Relaxed crystal structures

Co(OH)2 (Fdd2), relaxed in r2SCAN:
{"group": "Fdd2", "cell": {"a": 6.735, "b": 7.08, "c": 7.631}, "sites": [["Co", "8a", 0, 0, 0], ["O", "16b", 0.0135, 0.2249, 0.8467], ["H", "16b", 0.0704, 0.3308, 0.9105]]}

Co(HF2)F (C2/c), relaxed in r2SCAN:
{"group": "I2/a", "cell": {"a": 7.473, "b": 5.363, "c": 5.521, "beta": 95.99}, "sites": [["Co", "4a", 0, 0, 0], ["H", "4b", 0, 0.5, 0], ["F", "4e", 0.25, 0.0786, 0], ["F", "8f", 0.0411, 0.6376, 0.8594]]}

Mn2CoH5 (I4mm), relaxed in r2SCAN:
{"group": "I4mm", "cell": {"a": 4.33, "c": 6.327}, "sites": [["Mn", "4b", 0, 0.5, 0.25], ["Co", "2a", 0, 0, 0.001], ["H", "2a", 0, 0, 0.2425], ["H", "8c", 0.2468, 0.2468, 0.9787]]}

Cr2CoH5 (I4mm), relaxed in r2SCAN:
{"group": "I4mm", "cell": {"a": 4.341, "c": 6.101}, "sites": [["Cr", "4b", 0, 0.5, 0.25], ["Co", "2a", 0, 0, -0.0003], ["H", "2a", 0, 0, 0.2524], ["H", "8c", 0.2538, 0.2538, 0.9875]]}

Co2IrH5 (P1), relaxed in r2SCAN:
{"group": "P1", "cell": {"a": 4.199, "b": 4.206, "c": 4.329, "alpha": 102.92, "beta": 108.85, "gamma": 110.64}, "sites": [["Co", "1a", 0, 0, 0], ["Co", "1a", 0.1068, 0.4525, 0.6443], ["Ir", "1a", 0.5506, 0.729, 0.3251], ["H", "1a", 0.0141, 0.9999, 0.4228], ["H", "1a", 0.0944, 0.4727, 0.2377], ["H", "1a", 0.3919, 0.9047, 0.0237], ["H", "1a", 0.4559, 0.3621, 0.0209], ["H", "1a", 0.7083, 0.542, 0.6194]]}

Mn2CoH7 (Imm2), relaxed in r2SCAN:
{"group": "Imm2", "cell": {"a": 4.215, "b": 5.805, "c": 6.353}, "sites": [["Co", "2a", 0, 0, 0], ["Mn", "4d", 0, 0.2444, 0.6509], ["H", "4d", 0, 0.2636, 0.0007], ["H", "4c", 0.2292, 0, 0.1899], ["H", "4c", 0.2545, 0, 0.8329], ["H", "2a", 0, 0, 0.4927]]}

Mn2CoH7 (R-3m), relaxed in r2SCAN:
{"group": "R-3m", "cell": {"a": 4.354, "c": 15.333}, "sites": [["Mn", "6c", 0, 0, 0.3861], ["Co", "3a", 0, 0, 0], ["H", "3b", 0, 0, 0.5], ["H", "18h", 0.1594, 0.8406, 0.9392]]}

Mn2CoH7 (C2), relaxed in r2SCAN:
{"group": "I2", "cell": {"a": 5.785, "b": 6.404, "c": 4.249, "beta": 89.49}, "sites": [["Co", "2a", 0, 0, 0], ["Mn", "4c", 0.2441, 0.6537, 0.0251], ["H", "4c", 0.2623, -0.0025, 0.0497], ["H", "4c", 0.9814, 0.1874, 0.2291], ["H", "4c", 0.9668, 0.836, 0.2524], ["H", "2a", 0, 0.496, 0]]}
